Relaxed structures from a DFT study of these cases:
- RuO4 adsorbed on bare Pt(111)
- the reaction RuO4 → RuO3* + O* on bare Pt(111)

They can include metastable forms and reference structures, such as a clean host or a free molecule. Learned potentials proposed many of the starting structures, and made any amorphous part.

A slab (O4Pt64Ru), relaxed in r2SCAN+rVV10 with the first 32 atoms held:
69
Lattice="11.1024 0 0 -5.5512 9.615 0 0 0 25" pbc="T T F"
Pt 0 1.602 6
Pt 2.776 1.602 6
Pt 5.551 1.602 6
Pt 8.327 1.602 6
Pt -1.388 4.006 6
Pt 1.388 4.006 6
Pt 4.163 4.006 6
Pt 6.939 4.006 6
Pt -2.776 6.41 6
Pt 0 6.41 6
Pt 2.776 6.41 6
Pt 5.551 6.41 6
Pt -4.163 8.814 6
Pt -1.388 8.814 6
Pt 1.388 8.814 6
Pt 4.163 8.814 6
Pt 1.388 0.801 8.266
Pt 4.163 0.801 8.266
Pt 6.939 0.801 8.266
Pt 9.715 0.801 8.266
Pt 0 3.205 8.266
Pt 2.776 3.205 8.266
Pt 5.551 3.205 8.266
Pt 8.327 3.205 8.266
Pt -1.388 5.609 8.266
Pt 1.388 5.609 8.266
Pt 4.163 5.609 8.266
Pt 6.939 5.609 8.266
Pt -2.776 8.012 8.266
Pt 0 8.012 8.266
Pt 2.776 8.012 8.266
Pt 5.551 8.012 8.266
Pt 5.551 0.006 10.493
Pt 1.392 2.401 10.495
Pt 4.169 2.4 10.493
Pt 6.933 2.4 10.493
Pt 9.71 2.401 10.495
Pt 0 4.807 10.502
Pt 2.779 4.805 10.495
Pt 5.551 4.829 10.527
Pt 8.322 4.805 10.495
Pt -1.388 7.216 10.495
Pt 1.388 7.216 10.495
Pt -2.795 9.604 10.528
Pt 2.795 9.604 10.527
Pt 4.174 7.218 10.562
Pt 6.927 7.218 10.562
Pt 5.551 9.602 10.562
Pt 2.792 1.63 12.78
Pt 5.55 1.602 12.797
Pt 8.309 1.63 12.78
Pt -0.001 1.665 12.765
Pt -1.385 4.008 12.791
Pt 1.384 4.008 12.791
Pt 4.148 3.977 12.78
Pt 6.953 3.977 12.78
Pt -2.722 6.378 12.765
Pt -0.001 6.406 12.792
Pt 2.72 6.378 12.765
Pt -1.356 8.815 12.78
Pt 1.355 8.815 12.78
Pt 5.551 6.354 12.866
Pt -4.116 8.841 12.866
Pt 4.115 8.841 12.866
O 5.552 6.345 14.884
O -4.108 8.846 14.884
O 4.107 8.847 14.884
Ru 5.551 8.012 15.537
O 5.55 8.011 17.219

A slab (O4Pt64Ru), relaxed in r2SCAN+rVV10 with the first 32 atoms held:
69
Lattice="11.1024 0 0 -5.5512 9.615 0 0 0 25" pbc="T T F"
Pt 0 1.602 6
Pt 2.776 1.602 6
Pt 5.551 1.602 6
Pt 8.327 1.602 6
Pt -1.388 4.006 6
Pt 1.388 4.006 6
Pt 4.163 4.006 6
Pt 6.939 4.006 6
Pt -2.776 6.41 6
Pt 0 6.41 6
Pt 2.776 6.41 6
Pt 5.551 6.41 6
Pt -4.163 8.814 6
Pt -1.388 8.814 6
Pt 1.388 8.814 6
Pt 4.163 8.814 6
Pt 1.388 0.801 8.266
Pt 4.163 0.801 8.266
Pt 6.939 0.801 8.266
Pt 9.715 0.801 8.266
Pt 0 3.205 8.266
Pt 2.776 3.205 8.266
Pt 5.551 3.205 8.266
Pt 8.327 3.205 8.266
Pt -1.388 5.609 8.266
Pt 1.388 5.609 8.266
Pt 4.163 5.609 8.266
Pt 6.939 5.609 8.266
Pt -2.776 8.012 8.266
Pt 0 8.012 8.266
Pt 2.776 8.012 8.266
Pt 5.551 8.012 8.266
Pt 8.326 0.006 10.494
Pt 1.383 2.401 10.495
Pt 4.167 2.4 10.495
Pt 6.944 2.4 10.493
Pt 9.708 2.4 10.493
Pt -2.776 4.829 10.528
Pt -0.005 4.804 10.495
Pt 2.775 4.807 10.502
Pt 5.555 4.805 10.495
Pt 1.387 7.216 10.495
Pt 4.163 7.215 10.495
Pt -5.533 9.604 10.527
Pt -0.021 9.603 10.528
Pt -4.153 7.217 10.562
Pt -1.4 7.217 10.562
Pt -2.777 9.601 10.562
Pt -0.019 1.628 12.78
Pt 5.566 1.628 12.779
Pt 8.325 1.6 12.797
Pt 2.773 1.665 12.766
Pt -1.375 3.976 12.78
Pt 1.389 4.007 12.792
Pt 4.158 4.007 12.791
Pt 6.922 3.976 12.78
Pt 0.052 6.377 12.765
Pt 2.773 6.405 12.792
Pt 5.494 6.377 12.766
Pt 1.417 8.813 12.78
Pt 4.129 8.813 12.78
Pt -2.777 6.352 12.867
Pt -4.213 8.84 12.865
Pt -1.342 8.841 12.864
O -2.784 6.344 14.886
O -4.228 8.839 14.884
O -1.337 8.842 14.882
Ru -2.781 8.011 15.538
O -2.776 8.02 17.219

A slab (O4Pt64Ru), relaxed in r2SCAN+rVV10 with the first 32 atoms held:
69
Lattice="11.1024 0 0 -5.5512 9.615 0 0 0 25" pbc="T T F"
Pt 0 1.602 6
Pt 2.776 1.602 6
Pt 5.551 1.602 6
Pt 8.327 1.602 6
Pt -1.388 4.006 6
Pt 1.388 4.006 6
Pt 4.163 4.006 6
Pt 6.939 4.006 6
Pt -2.776 6.41 6
Pt 0 6.41 6
Pt 2.776 6.41 6
Pt 5.551 6.41 6
Pt -4.163 8.814 6
Pt -1.388 8.814 6
Pt 1.388 8.814 6
Pt 4.163 8.814 6
Pt 1.388 0.801 8.266
Pt 4.163 0.801 8.266
Pt 6.939 0.801 8.266
Pt 9.715 0.801 8.266
Pt 0 3.205 8.266
Pt 2.776 3.205 8.266
Pt 5.551 3.205 8.266
Pt 8.327 3.205 8.266
Pt -1.388 5.609 8.266
Pt 1.388 5.609 8.266
Pt 4.163 5.609 8.266
Pt 6.939 5.609 8.266
Pt -2.776 8.012 8.266
Pt 0 8.012 8.266
Pt 2.776 8.012 8.266
Pt 5.551 8.012 8.266
Pt 5.546 0.005 10.499
Pt 8.326 0 10.492
Pt 1.385 2.406 10.506
Pt 4.162 2.404 10.494
Pt 6.932 2.405 10.499
Pt 9.707 2.403 10.5
Pt -0.005 4.81 10.506
Pt 2.772 4.808 10.507
Pt 5.551 4.826 10.536
Pt 8.322 4.808 10.5
Pt -1.39 7.215 10.5
Pt 1.385 7.218 10.5
Pt 4.172 7.203 10.539
Pt -5.54 9.611 10.539
Pt -2.792 9.605 10.536
Pt 6.929 7.217 10.561
Pt -0.021 1.633 12.781
Pt 2.779 1.624 12.782
Pt 5.545 1.606 12.789
Pt 8.315 1.607 12.789
Pt -1.392 4.008 12.791
Pt 1.378 4.011 12.791
Pt 4.146 3.992 12.782
Pt 6.945 3.986 12.779
Pt -2.746 6.393 12.774
Pt -0.004 6.412 12.791
Pt 2.738 6.412 12.781
Pt -1.367 8.818 12.779
Pt 1.378 8.821 12.789
Pt 4.117 8.84 12.773
Pt 5.532 6.398 12.876
Pt -4.164 8.835 12.876
O 5.546 6.398 14.878
O -4.159 8.824 14.878
Ru 6.274 7.594 15.996
O -3.545 6.856 16.8
O 5.036 8.307 16.887

A slab (O4Pt64Ru), relaxed in r2SCAN+rVV10 with the first 32 atoms held:
69
Lattice="11.1024 0 0 -5.5512 9.615 0 0 0 25" pbc="T T F"
Pt 0 1.602 6
Pt 2.776 1.602 6
Pt 5.551 1.602 6
Pt 8.327 1.602 6
Pt -1.388 4.006 6
Pt 1.388 4.006 6
Pt 4.163 4.006 6
Pt 6.939 4.006 6
Pt -2.776 6.41 6
Pt 0 6.41 6
Pt 2.776 6.41 6
Pt 5.551 6.41 6
Pt -4.163 8.814 6
Pt -1.388 8.814 6
Pt 1.388 8.814 6
Pt 4.163 8.814 6
Pt 1.388 0.801 8.266
Pt 4.163 0.801 8.266
Pt 6.939 0.801 8.266
Pt 9.715 0.801 8.266
Pt 0 3.205 8.266
Pt 2.776 3.205 8.266
Pt 5.551 3.205 8.266
Pt 8.327 3.205 8.266
Pt -1.388 5.609 8.266
Pt 1.388 5.609 8.266
Pt 4.163 5.609 8.266
Pt 6.939 5.609 8.266
Pt -2.776 8.012 8.266
Pt 0 8.012 8.266
Pt 2.776 8.012 8.266
Pt 5.551 8.012 8.266
Pt 0.003 0.011 10.501
Pt 2.793 0.003 10.492
Pt 8.323 0.009 10.495
Pt 1.386 2.403 10.497
Pt 4.16 2.427 10.513
Pt 6.931 2.426 10.533
Pt 9.709 2.411 10.505
Pt -0.011 4.813 10.499
Pt 2.773 4.818 10.52
Pt 5.543 4.832 10.543
Pt -1.377 7.213 10.483
Pt 6.927 7.219 10.522
Pt 0.011 9.609 10.487
Pt 8.293 4.8 10.569
Pt 1.433 7.195 10.574
Pt 4.169 7.215 10.556
Pt 5.539 1.55 12.772
Pt -0.013 1.63 12.802
Pt 2.762 1.592 12.796
Pt 8.329 1.605 12.793
Pt 4.124 3.917 12.784
Pt -1.378 4.016 12.8
Pt 1.343 3.979 12.774
Pt -0.029 6.42 12.797
Pt -2.713 6.468 12.778
Pt 5.63 6.576 12.823
Pt -1.375 8.825 12.803
Pt 1.382 8.84 12.8
Pt -4.123 8.907 12.783
Pt 4.152 8.897 12.78
Pt 6.938 4.014 12.861
Pt 2.717 6.401 12.881
O 6.308 4.085 14.694
O 3.151 5.898 14.703
O 5.651 6.6 14.829
Ru 4.757 5.042 15.095
O 4.383 4.372 16.587

A slab (O4Pt64Ru), relaxed in r2SCAN+rVV10 with the first 32 atoms held:
69
Lattice="11.1024 0 0 -5.5512 9.615 0 0 0 25" pbc="T T F"
Pt 0 1.602 6
Pt 2.776 1.602 6
Pt 5.551 1.602 6
Pt 8.327 1.602 6
Pt -1.388 4.006 6
Pt 1.388 4.006 6
Pt 4.163 4.006 6
Pt 6.939 4.006 6
Pt -2.776 6.41 6
Pt 0 6.41 6
Pt 2.776 6.41 6
Pt 5.551 6.41 6
Pt -4.163 8.814 6
Pt -1.388 8.814 6
Pt 1.388 8.814 6
Pt 4.163 8.814 6
Pt 1.388 0.801 8.266
Pt 4.163 0.801 8.266
Pt 6.939 0.801 8.266
Pt 9.715 0.801 8.266
Pt 0 3.205 8.266
Pt 2.776 3.205 8.266
Pt 5.551 3.205 8.266
Pt 8.327 3.205 8.266
Pt -1.388 5.609 8.266
Pt 1.388 5.609 8.266
Pt 4.163 5.609 8.266
Pt 6.939 5.609 8.266
Pt -2.776 8.012 8.266
Pt 0 8.012 8.266
Pt 2.776 8.012 8.266
Pt 5.551 8.012 8.266
Pt 5.552 0.008 10.493
Pt 1.393 2.403 10.495
Pt 4.17 2.402 10.493
Pt 6.934 2.402 10.493
Pt 9.711 2.403 10.495
Pt 0.001 4.809 10.502
Pt 2.781 4.806 10.495
Pt 5.552 4.831 10.528
Pt 8.323 4.806 10.495
Pt -1.387 7.217 10.495
Pt 1.389 7.217 10.495
Pt -2.794 9.605 10.527
Pt 2.795 9.605 10.527
Pt 4.176 7.219 10.562
Pt 6.928 7.219 10.562
Pt 5.552 9.604 10.561
Pt 2.795 1.633 12.779
Pt 5.553 1.606 12.797
Pt 8.312 1.633 12.779
Pt 0.002 1.669 12.765
Pt -1.383 4.011 12.792
Pt 1.387 4.011 12.792
Pt 4.15 3.981 12.78
Pt 6.956 3.981 12.78
Pt -2.719 6.381 12.766
Pt 0.002 6.409 12.792
Pt 2.723 6.381 12.766
Pt -1.353 8.818 12.78
Pt 1.357 8.818 12.78
Pt 5.553 6.357 12.868
Pt -4.113 8.844 12.866
Pt 4.117 8.844 12.865
O 5.553 6.347 14.886
O -4.104 8.846 14.883
O 4.108 8.846 14.883
Ru 5.553 8.015 15.537
O 5.553 8.022 17.219

A slab (O4Pt64Ru), relaxed in r2SCAN+rVV10 with the first 32 atoms held:
69
Lattice="11.1024 0 0 -5.5512 9.615 0 0 0 25" pbc="T T F"
Pt 0 1.602 6
Pt 2.776 1.602 6
Pt 5.551 1.602 6
Pt 8.327 1.602 6
Pt -1.388 4.006 6
Pt 1.388 4.006 6
Pt 4.163 4.006 6
Pt 6.939 4.006 6
Pt -2.776 6.41 6
Pt 0 6.41 6
Pt 2.776 6.41 6
Pt 5.551 6.41 6
Pt -4.163 8.814 6
Pt -1.388 8.814 6
Pt 1.388 8.814 6
Pt 4.163 8.814 6
Pt 1.388 0.801 8.266
Pt 4.163 0.801 8.266
Pt 6.939 0.801 8.266
Pt 9.715 0.801 8.266
Pt 0 3.205 8.266
Pt 2.776 3.205 8.266
Pt 5.551 3.205 8.266
Pt 8.327 3.205 8.266
Pt -1.388 5.609 8.266
Pt 1.388 5.609 8.266
Pt 4.163 5.609 8.266
Pt 6.939 5.609 8.266
Pt -2.776 8.012 8.266
Pt 0 8.012 8.266
Pt 2.776 8.012 8.266
Pt 5.551 8.012 8.266
Pt 0.001 0.023 10.504
Pt 5.551 0.028 10.523
Pt -1.39 2.41 10.495
Pt 1.392 2.41 10.495
Pt 4.173 2.426 10.536
Pt 6.93 2.425 10.537
Pt -2.771 4.824 10.498
Pt 0.001 4.81 10.487
Pt 2.772 4.824 10.498
Pt 5.552 4.836 10.507
Pt -4.163 7.238 10.507
Pt -1.385 7.23 10.501
Pt 1.386 7.23 10.501
Pt 4.165 7.238 10.506
Pt 2.808 0.004 10.56
Pt 8.296 0.004 10.56
Pt 0.002 6.375 12.726
Pt 0.002 1.657 12.802
Pt 2.734 1.695 12.796
Pt 5.553 1.736 12.847
Pt 8.372 1.696 12.797
Pt -1.388 4.047 12.793
Pt 1.392 4.048 12.793
Pt 4.15 4.104 12.79
Pt 6.955 4.104 12.79
Pt -2.779 6.463 12.778
Pt 2.783 6.464 12.778
Pt 5.553 6.472 12.799
Pt -4.191 8.87 12.804
Pt -1.441 8.909 12.812
Pt 1.444 8.91 12.812
Pt 4.195 8.871 12.804
O 0.002 8.559 14.396
O 5.547 1.666 14.858
Ru 5.588 0.149 15.815
O 7.078 0.024 16.591
O -1.402 9.605 16.675
